Relaxed structures: R-3m As(0001) on Cmc21 WP2(010)

8 cells of As(0001) on 6 of WP2(010), with [10-10] along [100]; the film is strained by −1.0% and −2.7% in the plane and +4.2% along its normal. The learned potential PET-MAD placed the film on the substrate, for up to three pairs of terminations. DFT then relaxed up to 6 Å on each side of the interface, with the rest of the substrate held and the rest of the film rigid, and the same atoms of each slab alone.

The interface (As64P72W36), relaxed in r2SCAN+rVV10:
172
Lattice="6.3431 0 0 0 14.9167 0 0 0 44.8" pbc="T T F"
P 1.59 3.789 6.63
P 4.761 3.789 6.63
P 1.59 8.761 6.63
P 4.761 8.761 6.63
P 1.59 13.734 6.63
P 4.761 13.734 6.63
P 1.59 0.565 7.999
P 4.761 0.565 7.999
W 0.004 2.5 8.039
W 3.175 2.5 8.039
P 1.59 5.537 7.999
P 4.761 5.537 7.999
W 0.004 7.472 8.039
W 3.175 7.472 8.039
P 1.59 10.509 7.999
P 4.761 10.509 7.999
W 0.004 12.445 8.039
W 3.175 12.445 8.039
P 1.59 3.082 9.774
P 4.761 3.082 9.774
P 1.59 8.055 9.774
P 4.761 8.055 9.774
P 1.59 13.027 9.774
P 4.761 13.027 9.774
W 0.003 -0.001 9.936
W 3.175 -0.001 9.936
W 0.003 4.971 9.936
W 3.175 4.971 9.936
W 0.003 9.944 9.936
W 3.175 9.944 9.936
P 1.588 1.459 11.172
P 4.76 1.459 11.172
P 1.588 6.431 11.172
P 4.76 6.431 11.172
P 1.588 11.403 11.172
P 4.76 11.403 11.172
P 0 3.981 12.264
P 3.172 3.981 12.264
P 0 8.953 12.264
P 3.172 8.953 12.264
P 0 13.925 12.264
P 3.172 13.925 12.264
W 1.586 2.482 13.462
W 4.757 2.482 13.462
W 1.586 7.455 13.462
W 4.757 7.455 13.462
W 1.586 12.427 13.462
W 4.757 12.427 13.462
P 0 0.583 13.727
P 3.172 0.583 13.727
P 0 5.555 13.727
P 3.172 5.555 13.727
P 0 10.527 13.727
P 3.172 10.527 13.727
P 0 3.069 15.277
P 3.172 3.069 15.277
P 0 8.041 15.277
P 3.172 8.041 15.277
P 0 13.013 15.277
P 3.172 13.013 15.277
W 1.586 4.968 15.542
W 4.757 4.968 15.542
W 1.586 9.941 15.542
W 4.757 9.941 15.542
W 1.586 14.913 15.542
W 4.757 14.913 15.542
P 0 1.495 16.74
P 3.172 1.495 16.74
P 0 6.467 16.74
P 3.172 6.467 16.74
P 0 11.439 16.74
P 3.172 11.439 16.74
P 1.588 3.951 17.83
P 4.759 3.95 17.829
P 1.588 8.924 17.83
P 4.759 8.925 17.831
P 1.588 13.895 17.829
P 4.761 13.896 17.829
W 0.002 2.472 19.065
W 3.175 2.472 19.069
W 0.002 7.45 19.073
W 3.174 7.443 19.063
W 0.005 12.413 19.062
W 3.174 12.42 19.07
P 1.597 0.563 19.268
P 4.76 0.561 19.271
P 1.589 5.54 19.265
P 4.763 5.538 19.265
P 1.589 10.509 19.27
P 4.766 10.512 19.267
P 1.588 3.058 20.918
P 4.767 3.054 20.924
P 1.598 8.03 20.924
P 4.755 8.026 20.932
P 1.588 12.986 20.929
P 4.771 12.995 20.918
W 0.013 0.006 21.023
W 3.183 0.003 21.041
W 0.012 4.975 21.017
W 3.178 4.989 21.038
W 3.186 9.949 21.013
W 0.005 9.961 21.05
P 1.592 1.349 22.322
P 4.786 1.354 22.346
P 1.593 6.334 22.348
P 4.775 6.309 22.337
P 4.755 11.31 22.346
P 1.615 11.287 22.355
As 3.343 3.313 24.741
As 0.167 12.641 24.706
As 0.155 1.516 24.824
As 0.147 5.183 24.84
As 3.327 7.101 24.779
As 0.158 8.903 24.784
As 3.317 14.487 24.773
As 3.324 10.786 24.854
As 2.316 1.466 26.092
As 2.303 5.186 26.075
As 5.445 7.075 26.127
As 5.491 10.795 26.088
As 2.247 12.667 26.121
As 5.437 14.495 26.073
As 5.405 3.341 26.168
As 2.235 8.912 26.174
As 4.453 1.471 28.662
As 1.275 3.336 28.667
As 4.451 5.196 28.666
As 1.281 7.072 28.659
As 4.445 8.928 28.667
As 1.283 10.79 28.663
As 4.449 12.666 28.662
As 1.275 14.519 28.667
As 0.227 1.471 29.969
As 3.399 3.336 29.969
As 0.227 5.201 29.969
As 3.399 7.065 29.969
As 0.227 8.93 29.969
As 3.399 10.794 29.969
As 0.227 12.659 29.969
As 3.399 14.524 29.969
As 2.337 1.47 32.386
As 5.508 3.335 32.386
As 2.337 5.199 32.386
As 5.508 7.064 32.386
As 2.337 8.929 32.386
As 5.508 10.793 32.386
As 2.337 12.658 32.386
As 5.508 14.523 32.386
As 4.462 1.471 33.698
As 1.29 3.336 33.698
As 4.462 5.2 33.698
As 1.29 7.065 33.698
As 4.462 8.929 33.698
As 1.29 10.794 33.698
As 4.462 12.658 33.698
As 1.29 14.523 33.698
As 0.285 1.48 36.584
As 3.457 3.345 36.584
As 0.285 5.21 36.584
As 3.457 7.074 36.584
As 0.285 8.939 36.584
As 3.457 10.803 36.584
As 0.285 12.668 36.584
As 3.457 14.533 36.584
As 2.405 1.481 37.91
As 5.576 3.346 37.91
As 2.405 5.21 37.91
As 5.576 7.075 37.91
As 2.405 8.94 37.91
As 5.576 10.804 37.91
As 2.405 12.669 37.91
As 5.576 14.533 37.91

The strained slab of R-3m As(0001) alone (As64), relaxed in r2SCAN+rVV10:
64
Lattice="6.3431 0 0 0 14.9167 0 0 0 26.88" pbc="T T F"
As 0.195 1.47 6.79
As 3.365 3.332 6.79
As 0.193 5.196 6.79
As 3.363 7.06 6.791
As 0.193 8.924 6.792
As 3.366 10.79 6.793
As 0.195 12.656 6.793
As 3.368 14.521 6.792
As 2.315 1.469 8.12
As 5.485 3.333 8.12
As 2.312 5.196 8.12
As 5.484 7.06 8.12
As 2.314 8.927 8.12
As 5.487 10.792 8.12
As 2.315 12.658 8.121
As 5.488 14.524 8.121
As 4.478 1.468 10.915
As 1.306 3.334 10.915
As 4.477 5.199 10.915
As 1.306 7.063 10.914
As 4.477 8.928 10.914
As 1.306 10.792 10.915
As 4.477 12.657 10.915
As 1.306 14.521 10.914
As 0.257 1.469 12.224
As 3.428 3.334 12.224
As 0.257 5.198 12.224
As 3.428 7.063 12.224
As 0.257 8.928 12.224
As 3.428 10.792 12.224
As 0.257 12.657 12.224
As 3.428 14.521 12.224
As 2.366 1.468 14.641
As 5.538 3.333 14.641
As 2.366 5.197 14.641
As 5.538 7.062 14.641
As 2.366 8.927 14.641
As 5.538 10.791 14.641
As 2.366 12.656 14.641
As 5.538 14.52 14.641
As 4.491 1.469 15.953
As 1.319 3.333 15.953
As 4.491 5.198 15.953
As 1.319 7.063 15.953
As 4.491 8.927 15.953
As 1.319 10.792 15.953
As 4.491 12.656 15.953
As 1.319 14.521 15.953
As 0.315 1.478 18.839
As 3.486 3.343 18.839
As 0.315 5.207 18.839
As 3.486 7.072 18.839
As 0.315 8.937 18.839
As 3.486 10.801 18.839
As 0.315 12.666 18.839
As 3.486 14.53 18.839
As 2.434 1.479 20.166
As 5.605 3.344 20.166
As 2.434 5.208 20.166
As 5.605 7.073 20.166
As 2.434 8.937 20.166
As 5.605 10.802 20.166
As 2.434 12.666 20.166
As 5.605 14.531 20.166
